Relaxed crystal structures

ZrI2 (P21/m), relaxed in r2SCAN+rVV10:
{"group": "P2_1/m", "cell": {"a": 6.863, "b": 3.75, "c": 15.069, "beta": 95.68}, "sites": [["Zr", "2e", 0.1866, 0.25, 0.497], ["Zr", "2e", 0.6877, 0.25, 0.0034], ["I", "2e", 0.1031, 0.25, 0.1092], ["I", "2e", 0.3877, 0.25, 0.8533], ["I", "2e", 0.5548, 0.25, 0.3908], ["I", "2e", 0.9493, 0.25, 0.6466]]}

ZrIBr (C2/m), relaxed in r2SCAN+rVV10:
{"group": "C2/m", "cell": {"a": 15.213, "b": 3.63, "c": 6.583, "beta": 107.28}, "sites": [["Zr", "4i", 0.2531, 0, 0.1971], ["I", "4i", 0.0971, 0, 0.8138], ["Br", "4i", 0.3523, 0, 0.6477]]}

ZrICl (C2/m), relaxed in r2SCAN:
{"group": "C2/m", "cell": {"a": 15.424, "b": 3.595, "c": 6.429, "beta": 106.47}, "sites": [["Zr", "4i", 0.2527, 0, 0.2022], ["I", "4i", 0.0995, 0, 0.8145], ["Cl", "4i", 0.3416, 0, 0.6401]]}

ZrBrCl (C2/m), relaxed in r2SCAN:
{"group": "C2/m", "cell": {"a": 14.804, "b": 3.423, "c": 6.303, "beta": 107.35}, "sites": [["Zr", "4i", 0.2532, 0, 0.2022], ["Br", "4i", 0.1044, 0, 0.8176], ["Cl", "4i", 0.3506, 0, 0.6461]]}

Zr2I3Cl (Cm), relaxed in r2SCAN:
{"group": "Cm", "cell": {"a": 16.156, "b": 3.691, "c": 6.689, "beta": 105.17}, "sites": [["Zr", "2a", 0.2533, 0, 0.1958], ["Zr", "2a", 0.7482, 0, 0.8069], ["I", "2a", 0.1096, 0, 0.8313], ["I", "2a", 0.8932, 0, 0.1789], ["Cl", "2a", 0.3325, 0, 0.6372], ["I", "2a", 0.6413, 0, 0.3544]]}

Zr2Ni2InSb (P-4m2), relaxed in r2SCAN+rVV10:
{"group": "P-4m2", "cell": {"a": 4.309, "c": 6.089}, "sites": [["In", "1a", 0, 0, 0], ["Zr", "1b", 0.5, 0.5, 0], ["Sb", "1c", 0.5, 0.5, 0.5], ["Zr", "1d", 0, 0, 0.5], ["Ni", "2g", 0, 0.5, 0.2603]]}

Zr2Ni2GaSb (P-4m2), relaxed in r2SCAN+rVV10:
{"group": "P-4m2", "cell": {"a": 4.232, "c": 5.976}, "sites": [["Ga", "1a", 0, 0, 0], ["Zr", "1b", 0.5, 0.5, 0], ["Sb", "1c", 0.5, 0.5, 0.5], ["Zr", "1d", 0, 0, 0.5], ["Ni", "2g", 0, 0.5, 0.2505]]}
